Relaxed structures: F-43m BN(110) on P2/c InTaO4(110)

4 cells of BN(110) on 1 of InTaO4(110), with [1-10] along [001]; the film is strained by +4.6% and +0.9% in the plane and −0.6% along its normal. The learned potential PET-MAD placed the film on the substrate, for up to three pairs of terminations. DFT then relaxed up to 6 Å on each side of the interface, with the rest of the substrate held and the rest of the film rigid, and the same atoms of each slab alone.

The strained slab of F-43m BN(110) alone (44 B and 44 N atoms), relaxed in r2SCAN+rVV10:
88
Lattice="5.1621 0 0 -0.1122 7.5374 0 0 0 25.6" pbc="T T F"
N 2.566 0.965 6.508
N 5.146 0.966 6.51
N 2.509 4.732 6.51
N 5.091 4.732 6.508
B 1.271 1.638 6.697
B 3.851 1.638 6.7
B 1.214 5.404 6.7
B 3.796 5.402 6.7
N 1.253 2.796 7.678
N 3.836 2.796 7.683
B -0.051 3.7 7.667
B 2.53 3.698 7.668
N 1.198 6.561 7.684
N 3.779 6.562 7.679
B -0.106 7.467 7.667
B 2.474 7.466 7.665
N -0.005 0.88 9.007
N 2.574 0.88 9.004
B 1.268 1.818 9.013
B 3.851 1.815 9.015
N -0.063 4.647 9.008
N 2.519 4.649 9.007
B 1.211 5.582 9.017
B 3.794 5.584 9.014
N 1.256 2.771 10.262
N 3.837 2.771 10.262
B -0.05 3.714 10.262
B 2.531 3.714 10.262
N 1.2 6.54 10.262
N 3.781 6.54 10.262
B -0.106 7.483 10.262
B 2.475 7.483 10.262
N -0.006 0.887 11.53
N 2.575 0.887 11.53
B 1.269 1.83 11.53
B 3.85 1.83 11.53
N -0.062 4.656 11.53
N 2.519 4.656 11.53
B 1.213 5.599 11.53
B 3.794 5.599 11.53
N 1.256 2.771 12.799
N 3.837 2.771 12.799
B -0.05 3.714 12.799
B 2.531 3.714 12.799
N 1.2 6.54 12.799
N 3.781 6.54 12.799
B -0.106 7.483 12.799
B 2.475 7.483 12.799
N -0.006 0.887 14.068
N 2.575 0.887 14.068
B 1.269 1.83 14.068
B 3.85 1.83 14.068
N -0.062 4.656 14.068
N 2.519 4.656 14.068
B 1.213 5.599 14.068
B 3.794 5.599 14.068
N 1.256 2.771 15.337
N 3.837 2.771 15.337
B -0.05 3.714 15.337
B 2.531 3.714 15.337
N 1.2 6.54 15.337
N 3.781 6.54 15.337
B -0.106 7.483 15.337
B 2.475 7.483 15.337
N -0.006 0.886 16.59
N 2.575 0.886 16.59
B 1.269 1.823 16.577
B 3.85 1.823 16.577
N -0.062 4.654 16.59
N 2.519 4.654 16.59
B 1.213 5.591 16.577
B 3.794 5.591 16.577
N 1.254 2.803 17.91
N 3.835 2.803 17.91
B -0.051 3.708 17.922
B 2.53 3.708 17.922
N 1.198 6.572 17.91
N 3.779 6.572 17.91
B -0.107 7.477 17.922
B 2.474 7.477 17.922
B 1.272 1.635 18.883
B 3.852 1.635 18.883
B 1.215 5.404 18.883
B 3.797 5.404 18.883
N 2.565 0.97 19.087
N 5.146 0.97 19.087
N 2.509 4.739 19.087
N 5.09 4.739 19.087
